Relaxed structures: CrPd8

In CrPd8, the spins of the Cr atoms were started parallel, alternating in sign from one plane of Cr to the next, or absent. Indices refer to the conventional cell of the ordered crystal (I4/mmm). On the cubic axes of the simpler crystal in which Cr and Pd aren't told apart, (001) is of the type {100}, (110) is of the type {100} and (101) is of the type {311}. The atoms, the lattice and the sizes of the moments relaxed in each state.

CrPd8 (I4/mmm), spins alternating (001) planes, relaxed in PBEsol:
{"group": "I4/mmm", "cell": {"a": 8.187, "c": 3.847}, "sites": [["Cr", "2a", 0, 0, 0], ["Pd", "8h", 0.1633, 0.1633, 0.5], ["Pd", "8i", 0, 0.3297, 0]]}

CrPd8 (started in I4/mmm), spins alternating (110) planes, relaxed in PBEsol:
{"group": "Fmmm", "cell": {"a": 3.845, "b": 11.578, "c": 11.584}, "sites": [["Cr", "4a", 0, 0, 0], ["Pd", "8h", 0, 0.1631, 0.5], ["Pd", "8i", 0, 0, 0.3362], ["Pd", "16m", 0, 0.1648, 0.1646]]}

CrPd8 (started in I4/mmm), spins alternating (101) planes, relaxed in PBEsol:
{"group": "C2/m", "cell": {"a": 9.043, "b": 8.188, "c": 3.845, "beta": 115.08}, "sites": [["Cr", "2a", 0, 0, 0], ["Pd", "4g", 0, 0.3299, 0], ["Pd", "4i", 0.1705, 0.5, 0.6708], ["Pd", "8j", 0.1634, 0.1634, 0.6632]]}

CrPd8 (I4/mmm), no spin, relaxed in PBEsol:
{"group": "I4/mmm", "cell": {"a": 8.173, "c": 3.819}, "sites": [["Cr", "2a", 0, 0, 0], ["Pd", "8h", 0.1613, 0.1613, 0.5], ["Pd", "8i", 0, 0.3282, 0]]}
